Relaxed point defects in PbDy4Te3 (Cmmm)

Each is one defect in a periodic cell, named by the atoms that it adds and removes. Nearby atoms may have rearranged, and its site needn't be the most stable one. Unless it was free, the lattice is the bulk crystal's, which may come from another functional.

One Te vacancy (Dy24Pb6Te17), relaxed in r2SCAN+rVV10:
47
Lattice="-8.6889 0 -8.7145 -13.0333 6.1446 0 26.0666 0 0" pbc="T T T"
Pb -8.665 0.03 -8.704
Dy -0.017 3.006 -8.697
Dy -13.038 3.127 -8.701
Dy -8.658 3.051 -8.701
Dy -4.412 3.098 -8.654
Te -17.373 6.129 -8.707
Pb -13.04 6.142 -8.712
Pb -4.361 6.114 -8.702
Te 0 6.138 -8.709
Te 2.19 3.086 -6.555
Dy 2.109 0.008 -6.542
Dy 15.293 0.02 -6.538
Dy -6.553 0.063 -6.529
Te -10.845 3.086 -6.543
Te -2.188 3.057 -6.527
Te 6.517 3.071 -6.535
Te 10.843 3.057 -6.514
Dy -15.143 6.134 -6.527
Dy -6.48 6.08 -6.541
Dy -2.259 6.123 -6.532
Pb 0.007 0.001 -4.358
Te 4.34 0.014 -4.362
Te 13.034 0.004 -4.361
Pb 17.394 0.029 -4.368
Dy -8.621 3.045 -4.416
Dy 0.004 3.016 -4.368
Dy -4.375 3.091 -4.369
Dy 13.05 3.136 -4.373
Pb -4.369 6.113 -4.366
Dy 8.66 2.997 -4.322
Dy 4.335 3.142 -4.348
Te 8.695 6.122 -4.339
Dy 2.115 0.016 -2.179
Dy 10.78 0.004 -2.179
Dy 19.472 0.004 -2.177
Te -6.513 3.063 -2.174
Te -2.172 3.071 -2.178
Te 2.168 3.079 -2.182
Te 10.861 3.071 -2.178
Te 15.258 3.078 -2.229
Dy -15.125 6.138 -2.176
Dy -6.46 6.127 -2.176
Dy 2.25 6.139 -2.178
Te 6.464 3.065 -2.126
Te 13.027 0.021 -0.016
Dy 17.387 3.001 -0.008
Dy 13.062 3.146 -0.033
